Relaxed structures: Cmcm TiSi2(010) on Ia-3d Gd3Ga5O12(110)

9 cells of TiSi2(010) on 1 of Gd3Ga5O12(110), with [001] along [1-1-1]; the film is strained by −0.2% and −4.8% in the plane and +1.9% along its normal. The learned potential PET-MAD placed the film on the substrate, for up to three pairs of terminations. DFT then relaxed up to 6 Å on each side of the interface, with the rest of the substrate held and the rest of the film rigid, and the same atoms of each slab alone.

The strained slab of Cmcm TiSi2(010) alone (72 Si and 36 Ti atoms), relaxed in r2SCAN+rVV10:
108
Lattice="10.6699 0 0 -3.5566 10.0597 0 0 0 25.6" pbc="T T F"
Si 4.995 0.75 6.847
Si 8.156 1.867 6.847
Si 0.647 2.985 6.847
Si 3.809 4.103 6.847
Si 6.97 5.221 6.847
Si -0.538 6.338 6.847
Si 2.623 7.456 6.847
Si 5.785 8.574 6.847
Si -1.724 9.692 6.847
Ti 10.329 0.75 7.391
Ti 2.821 1.868 7.391
Ti 5.982 2.985 7.391
Ti 9.144 4.103 7.391
Ti 1.635 5.221 7.391
Ti 4.797 6.339 7.391
Ti 7.958 7.456 7.391
Ti 0.45 8.574 7.391
Ti 3.611 9.692 7.391
Si 3.413 0.191 9.351
Si 8.749 0.191 9.399
Si 1.24 1.309 9.399
Si 6.575 1.309 9.351
Si 4.402 2.427 9.399
Si 9.736 2.426 9.351
Si 2.228 3.544 9.351
Si 7.563 3.544 9.4
Si 0.054 4.662 9.4
Si 5.389 4.662 9.351
Si 3.216 5.78 9.4
Si 8.55 5.78 9.351
Si 1.042 6.897 9.351
Si 6.378 6.898 9.399
Si -1.131 8.015 9.4
Si 4.204 8.015 9.351
Si 2.03 9.133 9.399
Si 7.365 9.133 9.351
Ti 4.993 0.75 11.372
Ti 8.155 1.868 11.372
Ti 0.646 2.985 11.371
Ti 3.808 4.103 11.372
Ti 6.969 5.221 11.372
Ti -0.539 6.339 11.372
Ti 2.622 7.456 11.372
Ti 5.784 8.574 11.372
Ti -1.725 9.692 11.372
Si 10.328 0.75 12.019
Si 2.82 1.868 12.019
Si 5.981 2.985 12.019
Si 9.143 4.103 12.019
Si 1.634 5.221 12.019
Si 4.796 6.339 12.019
Si 7.957 7.456 12.019
Si 0.449 8.574 12.019
Si 3.61 9.692 12.019
Si 3.412 0.191 13.591
Si 6.574 1.309 13.591
Si 9.735 2.427 13.591
Si 2.227 3.544 13.591
Si 5.388 4.662 13.591
Si 8.55 5.78 13.591
Si 1.041 6.898 13.591
Si 4.203 8.015 13.591
Si 7.364 9.133 13.591
Ti 8.748 0.191 14.211
Ti 1.24 1.309 14.211
Ti 4.401 2.427 14.211
Ti 7.562 3.544 14.211
Ti 0.054 4.662 14.211
Ti 3.215 5.78 14.211
Ti 6.377 6.898 14.211
Ti -1.132 8.015 14.211
Ti 2.03 9.133 14.211
Si 4.994 0.753 16.197
Si 8.155 1.871 16.197
Si 0.647 2.989 16.197
Si 3.808 4.106 16.197
Si 6.97 5.224 16.197
Si -0.539 6.342 16.197
Si 2.623 7.46 16.197
Si 5.784 8.577 16.197
Si -1.724 9.695 16.197
Si 10.329 0.755 16.256
Si 2.82 1.873 16.256
Si 5.982 2.99 16.256
Si 9.143 4.108 16.256
Si 1.635 5.226 16.256
Si 4.796 6.343 16.256
Si 7.958 7.461 16.256
Si 0.449 8.579 16.256
Si 3.611 9.697 16.256
Ti 3.412 0.194 18.198
Ti 6.574 1.311 18.198
Ti 9.735 2.429 18.198
Ti 2.227 3.547 18.198
Ti 5.388 4.665 18.198
Ti 8.55 5.782 18.198
Ti 1.041 6.9 18.198
Ti 4.203 8.018 18.198
Ti 7.364 9.136 18.198
Si 8.747 0.194 18.856
Si 1.239 1.311 18.856
Si 4.4 2.429 18.856
Si 7.562 3.547 18.856
Si 0.053 4.665 18.856
Si 3.215 5.782 18.856
Si 6.376 6.9 18.856
Si -1.132 8.018 18.856
Si 2.029 9.135 18.856

The interface (50 Ga, 30 Gd, 120 O, 72 Si and 36 Ti atoms), relaxed in r2SCAN+rVV10:
308
Lattice="10.6699 0 0 -3.5566 10.0597 0 0 0 50.4" pbc="T T F"
O 2.558 2.527 7.537
Ga 4.101 2.231 8.24
Gd 6.317 5.036 8.232
O 5.384 1.04 8.338
O -0.431 5.063 8.534
O 2.324 5.173 8.607
O 9.82 1.316 8.8
Gd 0.987 3.292 8.825
O 2.633 8.533 8.885
Ga 8.159 1.786 9.149
Gd 0.984 6.769 9.068
O 7.632 3.525 9.155
O 4.854 3.746 9.165
O 4.887 6.441 9.201
Ga 4.285 8.15 9.211
O 7.589 6.216 9.295
O 0.237 8.874 9.772
O 1.493 1.213 9.888
Ga 1.756 10.021 9.897
Ga 3.515 4.997 10.024
Ga -1.655 5.09 9.976
Ga -0.006 0.18 10.163
O 5.544 8.968 10.2
O 7.108 1.03 10.402
O 2.283 3.663 10.796
O -0.488 6.433 10.848
O -0.556 3.704 10.862
O 2.34 6.364 10.923
O 4.425 1.456 11.061
Ga 2.607 1.884 11.143
Gd 6.222 3.088 11.144
Gd 6.348 6.922 11.1
Ga -0.853 8.244 11.069
O -2.669 8.691 11.06
O 4.835 4.967 11.525
O 7.639 5.021 11.577
O 2.268 9.328 11.811
O 10.116 0.771 11.895
Ga 9.744 2.553 12.232
Gd 0.887 5.028 12.207
Ga 2.666 7.582 12.246
Gd 7.974 0 12.301
O 7.961 2.329 12.633
O 4.483 7.755 12.583
O -0.488 8.732 12.838
O 2.253 1.328 12.87
Gd 4.437 0.616 13.261
O 5.445 2.856 13.301
Ga 4.441 4.418 13.258
Ga 8.013 5.634 13.272
O 7.011 7.202 13.295
Gd -2.647 9.424 13.31
O 0.122 3.26 13.558
O 1.656 6.8 13.558
O 2.649 4.153 13.651
O -0.871 5.906 13.651
O 6.644 0.593 14.143
O 5.804 9.467 14.143
Ga 1.778 2.515 14.378
Ga 7.113 2.515 14.378
Ga 0 7.545 14.378
Ga 5.335 7.545 14.378
O 7.582 4.437 14.613
O 4.866 5.622 14.613
O 0.908 0.876 15.105
O 0.871 9.183 15.105
O 3.435 1.77 15.198
O -1.656 8.29 15.198
O 8.769 2.177 15.433
O 3.679 7.883 15.433
Ga 9.781 0.629 15.467
Gd -0.889 4.401 15.467
Gd 2.668 5.659 15.467
Ga 2.667 9.431 15.467
O 1.309 3.68 15.925
O 0.469 6.38 15.925
O 6.243 2.705 16.16
O 6.206 7.355 16.16
Gd 2.667 0 16.556
Ga 4.446 2.515 16.556
Gd 6.224 5.03 16.556
Ga -2.667 7.545 16.556
O 4.026 4.272 16.951
O 8.423 5.787 16.951
O 9.415 0.054 17.187
O 3.033 10.006 17.187
Gd 8.002 1.886 17.645
Ga 0.889 3.144 17.645
Ga 0.889 6.916 17.645
Gd 4.446 8.174 17.645
O -0.908 3.581 17.678
O 2.686 6.479 17.678
O 4.08 1.313 17.914
O -2.302 8.747 17.914
O 1.255 1.367 18.007
O 0.524 8.693 18.007
O 7.236 3.947 18.499
O 5.213 6.113 18.499
Ga 0 0 18.734
Ga 5.335 0 18.734
Ga -1.778 5.03 18.734
Ga 3.557 5.03 18.734
O 1.901 3.947 18.969
O -0.122 6.113 18.969
O 6.59 1.367 19.461
O 5.859 8.693 19.461
O 9.415 1.313 19.554
O 3.033 8.747 19.554
Gd 2.668 1.886 19.823
Ga 6.224 3.144 19.823
O 4.427 3.581 19.789
O 8.021 6.479 19.789
Ga 6.224 6.916 19.823
Gd -0.889 8.174 19.823
O 4.08 0.054 20.281
O -2.302 10.006 20.281
O -1.309 4.272 20.516
O 3.088 5.787 20.516
Gd 8.002 0 20.912
Ga -0.889 2.515 20.912
Gd 0.889 5.03 20.912
Ga 2.668 7.545 20.912
O 0.908 2.705 21.308
O 0.871 7.355 21.308
O 6.644 3.68 21.543
O 5.804 6.38 21.543
Ga 4.446 0.629 22.001
O 3.435 2.177 22.034
Gd 4.446 4.401 22.001
Gd 8.002 5.659 22.001
O -1.656 7.883 22.034
Ga -2.667 9.431 22.001
O 8.769 1.77 22.27
O 3.679 8.29 22.27
O 6.243 0.876 22.363
O 6.206 9.183 22.363
O 2.247 4.437 22.855
O -0.469 5.622 22.855
Ga 1.778 2.515 23.09
Ga 7.113 2.515 23.09
Ga 0 7.545 23.09
Ga 5.335 7.545 23.09
O 1.309 0.593 23.325
O 0.469 9.467 23.325
O 7.984 4.153 23.817
O 4.464 5.906 23.817
O 5.457 3.26 23.91
O 6.991 6.8 23.91
O 0.133 2.839 24.137
Gd 9.775 0.637 24.173
Ga -0.871 4.375 24.157
Ga 2.657 5.664 24.181
O 1.654 7.208 24.152
Gd 2.665 9.419 24.15
O 4.835 8.687 24.64
O 7.57 1.378 24.657
O 2.647 2.329 24.851
O -0.87 7.747 24.875
Gd 2.621 0.003 25.247
Ga 4.418 2.537 25.242
Gd 6.215 5.008 25.232
Ga -2.653 7.521 25.261
O 4.834 0.765 25.552
O -3.11 9.263 25.643
O -0.512 4.97 25.847
O 2.3 5.106 25.915
O 9.808 1.398 26.336
Ga 4.385 8.11 26.33
Ga 8.044 1.905 26.37
Gd 0.935 3.141 26.431
Gd 0.818 6.906 26.408
O 2.616 8.635 26.424
O 4.837 3.712 26.6
O 7.647 6.249 26.576
O 4.804 6.361 26.702
O 7.592 3.637 26.852
O 1.712 1.043 27.208
Ga 5.239 0.077 27.256
Ga 0.096 -0.001 27.444
Ga -1.682 5 27.435
Ga 3.493 4.957 27.428
O 0.14 8.981 27.356
O 6.983 0.994 27.631
O 5.422 8.869 27.659
O -0.672 6.476 28.034
O 2.49 3.471 28.107
O -0.557 3.647 28.091
O 2.278 6.424 28.288
Gd 6.402 6.905 28.334
O 4.599 1.417 28.394
O -2.708 8.559 28.39
Gd 6.092 3.095 28.526
Ga 2.773 1.704 28.644
Ga -0.947 8.155 28.725
O 4.775 5.034 28.945
O 10.043 0.874 28.997
O 7.653 5.124 29.242
Gd 4.535 10.04 29.32
Ga -0.729 2.648 29.555
Si 1.916 6.941 29.779
O 7.902 2.272 29.884
Si 4.349 5.262 30.539
Si 7.813 5.584 30.845
Si 2.559 0.613 30.858
Si 0.706 8.828 30.891
Si 3.892 7.531 31.015
Si 0.812 5.681 31.432
Si -1.153 7.229 31.362
Si 6.21 7.423 31.375
Si 7.599 2.236 31.533
Si -2.746 9.088 31.531
Si 4.356 2.238 31.61
Si 0.833 2.309 31.558
Si 2.662 3.984 31.558
Si -0.934 4.073 31.606
Si 5.988 0.361 31.679
Si 5.943 4.083 31.76
Si 9.717 0.561 31.878
Ti 7.888 3.955 33.433
Ti 0.655 7.355 33.384
Ti 0.789 4.012 33.506
Ti 4.419 7.356 33.514
Ti 7.873 7.375 33.542
Ti 4.305 0.649 33.604
Ti 0.812 0.667 33.627
Ti 7.854 0.663 33.554
Ti 4.295 3.936 33.672
Si 2.544 8.96 33.949
Si 2.559 5.757 33.963
Si 6.114 5.633 34.092
Si -1.038 5.665 34.112
Si -1.025 9.03 34.116
Si 6.11 9.068 34.102
Si 2.545 2.307 34.172
Si 6.087 2.304 34.212
Si 9.674 2.314 34.16
Si 0.787 5.686 35.63
Si 0.795 8.998 35.648
Si 7.891 2.313 35.728
Si 4.308 5.679 35.672
Si 7.876 5.658 35.71
Si -2.791 9.017 35.711
Si 4.302 9.015 35.652
Si 0.768 2.318 35.751
Si 4.315 2.301 35.766
Ti 2.546 0.634 36.354
Ti 6.103 0.634 36.354
Ti 9.659 0.634 36.354
Ti -1.011 3.987 36.354
Ti 2.546 3.987 36.354
Ti 6.103 3.987 36.354
Ti -1.011 7.34 36.354
Ti 2.546 7.34 36.354
Ti 6.103 7.34 36.354
Si 0.768 0.633 38.341
Si 4.324 0.633 38.341
Si 7.881 0.633 38.341
Si 0.768 3.986 38.341
Si 4.325 3.986 38.341
Si 7.881 3.986 38.341
Si 0.768 7.339 38.341
Si 4.325 7.339 38.341
Si 7.881 7.339 38.341
Si 2.547 2.309 38.362
Si 6.103 2.309 38.362
Si 9.66 2.309 38.362
Si -1.01 5.663 38.362
Si 2.547 5.663 38.362
Si 6.103 5.663 38.362
Si -1.01 9.016 38.362
Si 2.547 9.016 38.362
Si 6.103 9.016 38.362
Ti 0.767 2.31 40.312
Ti 4.324 2.31 40.312
Ti 7.881 2.31 40.312
Ti 0.767 5.663 40.312
Ti 4.324 5.663 40.312
Ti 7.881 5.663 40.312
Ti -2.789 9.017 40.312
Ti 0.767 9.017 40.312
Ti 4.324 9.017 40.312
Si 2.546 0.633 41.047
Si 6.103 0.633 41.047
Si 9.659 0.633 41.047
Si -1.011 3.986 41.047
Si 2.546 3.986 41.047
Si 6.103 3.986 41.047
Si -1.011 7.339 41.047
Si 2.546 7.339 41.047
Si 6.103 7.339 41.047
Si 0.77 0.629 42.761
Si 4.326 0.629 42.761
Si 7.883 0.629 42.761
Si 0.77 3.983 42.761
Si 4.326 3.983 42.761
Si 7.883 3.983 42.761
Si 0.77 7.336 42.761
Si 4.326 7.336 42.761
Si 7.883 7.336 42.761
Ti 2.547 2.308 43.023
Ti 6.103 2.308 43.023
Ti 9.66 2.308 43.023
Ti -1.01 5.661 43.023
Ti 2.547 5.661 43.023
Ti 6.103 5.661 43.023
Ti -1.01 9.014 43.023
Ti 2.547 9.014 43.023
Ti 6.103 9.014 43.023

The strained slab of Cmcm TiSi2(010) alone (72 Si and 36 Ti atoms), relaxed in r2SCAN+rVV10:
108
Lattice="10.6699 0 0 -3.5566 10.0597 0 0 0 25.6" pbc="T T F"
Si 0.674 2.16 6.912
Si 4.231 2.16 6.911
Si 7.788 2.16 6.911
Si 0.674 5.513 6.91
Si 4.232 5.513 6.91
Si 7.788 5.513 6.911
Si -2.882 8.867 6.91
Si 0.674 8.867 6.911
Si 4.232 8.867 6.911
Si 2.453 0.484 7.032
Si 6.01 0.485 7.032
Si 9.566 0.484 7.032
Si -1.104 3.836 7.032
Si 2.453 3.836 7.031
Si 6.01 3.837 7.032
Si -1.104 7.191 7.031
Si 2.453 7.191 7.031
Si 6.01 7.191 7.032
Ti 0.674 0.484 9.113
Ti 4.231 0.484 9.113
Ti 7.788 0.484 9.113
Ti 0.674 3.837 9.113
Ti 4.231 3.837 9.113
Ti 7.788 3.837 9.113
Ti 0.674 7.19 9.113
Ti 4.231 7.19 9.113
Ti 7.788 7.19 9.113
Si 2.453 2.16 9.608
Si 6.009 2.16 9.608
Si 9.566 2.16 9.608
Si -1.104 5.514 9.607
Si 2.453 5.514 9.607
Si 6.009 5.514 9.608
Si -1.104 8.867 9.607
Si 2.453 8.867 9.607
Si 6.009 8.867 9.608
Si 0.674 2.161 11.232
Si 4.231 2.161 11.232
Si 7.788 2.161 11.232
Si 0.674 5.514 11.231
Si 4.231 5.514 11.231
Si 7.788 5.514 11.232
Si -2.882 8.867 11.232
Si 0.674 8.867 11.232
Si 4.231 8.867 11.232
Ti 2.453 0.484 11.914
Ti 6.009 0.484 11.914
Ti 9.566 0.484 11.914
Ti -1.104 3.837 11.914
Ti 2.453 3.837 11.914
Ti 6.009 3.837 11.914
Ti -1.104 7.191 11.914
Ti 2.453 7.191 11.914
Ti 6.009 7.191 11.914
Si 0.675 0.483 13.901
Si 4.231 0.483 13.901
Si 7.788 0.483 13.901
Si 2.453 2.16 13.922
Si 6.01 2.16 13.922
Si 9.567 2.16 13.922
Si 0.675 3.836 13.901
Si 4.231 3.836 13.901
Si 7.788 3.836 13.901
Si -1.103 5.513 13.922
Si 2.453 5.513 13.922
Si 6.01 5.513 13.922
Si 0.675 7.19 13.901
Si 4.231 7.19 13.901
Si 7.788 7.19 13.901
Si -1.103 8.866 13.922
Si 2.453 8.866 13.922
Si 6.01 8.866 13.922
Ti 0.674 2.16 15.872
Ti 4.231 2.16 15.872
Ti 7.787 2.16 15.872
Ti 0.674 5.514 15.872
Ti 4.231 5.514 15.872
Ti 7.787 5.514 15.872
Ti -2.883 8.867 15.872
Ti 0.674 8.867 15.872
Ti 4.231 8.867 15.872
Si 2.453 0.483 16.606
Si 6.009 0.483 16.606
Si 9.566 0.483 16.606
Si -1.104 3.837 16.606
Si 2.453 3.837 16.606
Si 6.009 3.837 16.606
Si -1.104 7.19 16.606
Si 2.453 7.19 16.606
Si 6.009 7.19 16.606
Si 0.676 0.48 18.321
Si 4.233 0.48 18.321
Si 7.79 0.48 18.321
Si 0.676 3.833 18.321
Si 4.233 3.833 18.321
Si 7.79 3.833 18.321
Si 0.676 7.186 18.321
Si 4.233 7.186 18.321
Si 7.789 7.186 18.321
Ti 2.454 2.158 18.583
Ti 6.01 2.158 18.583
Ti 9.567 2.158 18.583
Ti -1.103 5.511 18.583
Ti 2.454 5.511 18.583
Ti 6.01 5.511 18.583
Ti -1.103 8.865 18.583
Ti 2.454 8.865 18.583
Ti 6.01 8.865 18.583
